Relaxed point defects in La5RhBi2 (Pnma)

Each is one defect in a periodic cell, named by the atoms that it adds and removes. Nearby atoms may have rearranged, and its site needn't be the most stable one. Unless it was free, the lattice is the bulk crystal's, which may come from another functional.

One interstitial H atom (Bi8HLa20Rh4, net moment 0.5 μB), relaxed in r2SCAN+rVV10 with the lattice free:
33
Lattice="-0.0265 0 -8.5014 0 -9.3169 0 -12.9755 0 -8.5419" pbc="T T T"
La -12.972 -6.992 -16.694
La -12.142 -4.285 -14.369
La -12.142 -0.383 -14.369
Rh -12.836 -6.992 -13.394
Bi -8.781 -4.604 -13.449
Bi -8.781 -0.064 -13.449
La -6.55 -2.334 -12.435
La -10.497 -6.992 -11.764
La -10.387 -2.334 -11.521
La -7.326 -8.949 -10.132
La -7.326 -5.035 -10.132
La -3.93 -2.334 -9.774
La -4.013 -6.992 -9.56
Bi -10.715 -9.258 -9.198
Bi -10.715 -4.727 -9.198
Rh -6.665 -2.334 -9.14
Rh -6.362 -6.992 -7.93
Bi -2.331 -4.624 -7.872
Bi -2.331 -0.043 -7.872
La -8.989 -2.334 -7.525
La -9.088 -6.992 -7.286
La -5.693 -4.306 -6.927
La -5.693 -0.362 -6.927
H -0.371 -2.334 -6.5
La -2.574 -6.992 -5.506
La -2.468 -2.334 -5.308
La -6.444 -6.992 -4.647
Bi -4.212 -9.268 -3.623
Bi -4.212 -4.716 -3.623
Rh -0.163 -2.334 -3.558
La -0.83 -8.962 -2.652
La -0.83 -5.022 -2.652
La -0.062 -2.334 -0.358

One La vacancy (Bi16La39Rh8, net moment 0.9 μB), relaxed in r2SCAN+rVV10:
63
Lattice="0 9.3167 -8.4457 0 0 16.8914 12.9807 0 0" pbc="T T T"
Bi 10.715 9.295 -7.758
La 7.302 8.998 -6.85
La 10.463 6.996 -5.235
Bi 4.191 9.269 -4.934
Rh 12.895 7.001 -3.996
La 6.439 7.004 -3.895
Bi 8.764 4.608 -3.532
La 2.463 6.986 -3.114
La 12.217 4.404 -2.471
La 5.652 4.321 -1.621
La 9.089 6.981 -1.181
La 8.96 2.329 -0.985
Bi 2.238 4.598 -0.727
Rh 6.367 6.961 -0.562
La 0.004 7.007 -0.096
Rh 6.579 2.329 0.536
Bi 10.715 4.68 0.688
Bi 10.685 9.282 0.716
La 3.983 6.953 0.964
La 3.848 2.329 1.152
La 7.302 4.977 1.596
La 7.288 8.98 1.602
La 0.749 0.006 2.452
La 0.749 4.652 2.452
La 0.757 9.146 2.577
La 10.509 2.329 3.048
La 10.463 6.979 3.21
Bi 4.191 4.706 3.512
Bi 4.208 9.247 3.506
La 6.526 2.329 3.875
Rh 0.072 2.329 4.104
Rh 12.895 6.974 4.45
La 6.439 6.971 4.55
Bi 8.774 0.068 4.911
Bi 8.774 4.59 4.911
La 2.586 2.329 5.27
La 2.463 6.989 5.332
La 12.221 0.118 5.888
La 12.221 4.54 5.888
La 5.681 0.312 6.835
La 5.681 4.346 6.835
La 9.089 6.994 7.265
La 8.974 2.329 7.474
Bi 2.299 0.025 7.743
Bi 2.299 4.633 7.743
Rh 6.367 7.014 7.884
La 0.004 6.968 8.349
La 12.962 2.329 8.496
Rh 6.588 2.329 8.982
Bi 10.685 4.693 9.162
La 3.983 7.023 9.41
La 3.892 2.329 9.619
La 7.288 4.995 10.048
La 0.757 4.829 11.022
La 10.469 2.329 11.544
Bi 4.208 4.728 11.952
La 6.527 2.329 12.327
Rh 0.118 2.329 12.435
Bi 8.764 0.051 13.36
La 2.55 2.329 13.664
La 12.217 0.255 14.42
La 5.652 0.338 15.271
Bi 2.238 0.06 16.164

One Rh vacancy (Bi16La40Rh7, net moment 4.3 μB), relaxed in r2SCAN+rVV10:
63
Lattice="0 9.3167 -8.4457 0 0 16.8914 12.9807 0 0" pbc="T T T"
Bi 10.725 9.289 -7.732
La 7.312 8.965 -6.849
La 0.768 9.008 -5.81
La 10.459 7.005 -5.23
Bi 4.193 9.289 -4.911
La 6.447 7.021 -3.873
Bi 8.747 4.595 -3.561
Rh 12.803 6.917 -3.596
La 2.569 7.024 -3.024
La 12.156 4.279 -2.617
La 5.681 4.336 -1.606
La 9.095 6.969 -1.226
La 8.995 2.329 -0.987
Bi 2.296 4.611 -0.69
Rh 6.351 7.001 -0.606
La 12.97 6.97 -0.284
La 0.043 2.329 0.186
Rh 6.652 2.329 0.555
Bi 10.725 4.686 0.713
Bi 10.708 9.24 0.68
La 3.973 6.986 1.004
La 3.937 2.329 1.165
La 7.312 5.01 1.597
La 7.301 8.958 1.578
La 0.768 4.967 2.636
La 0.801 8.955 2.638
La 10.535 2.329 3.108
La 10.459 6.97 3.215
Bi 4.193 4.686 3.535
Bi 4.218 9.243 3.549
La 6.538 2.329 3.858
La 6.447 6.954 4.573
Rh 12.803 7.058 4.85
Bi 8.771 0.074 4.893
Bi 8.771 4.584 4.893
La 2.45 2.329 5.23
La 2.569 6.951 5.421
La 12.169 0.211 5.86
La 12.169 4.447 5.86
La 5.676 0.377 6.846
La 5.676 4.281 6.846
La 9.095 7.006 7.22
La 9.04 2.329 7.428
Bi 2.271 0.067 7.765
Bi 2.271 4.591 7.765
Rh 6.351 6.975 7.84
La 12.97 7.005 8.162
La 0.024 2.329 8.76
Rh 6.643 2.329 9.042
Bi 10.708 4.735 9.126
La 3.973 6.989 9.45
La 3.886 2.329 9.667
La 7.301 5.017 10.024
La 0.801 5.02 11.083
La 10.391 2.329 11.434
Rh 0.156 2.329 12.029
Bi 4.218 4.732 11.995
La 6.518 2.329 12.296
Bi 8.747 0.063 13.33
La 2.516 2.329 13.667
La 12.156 0.379 14.274
La 5.681 0.322 15.285
Bi 2.296 0.048 16.201
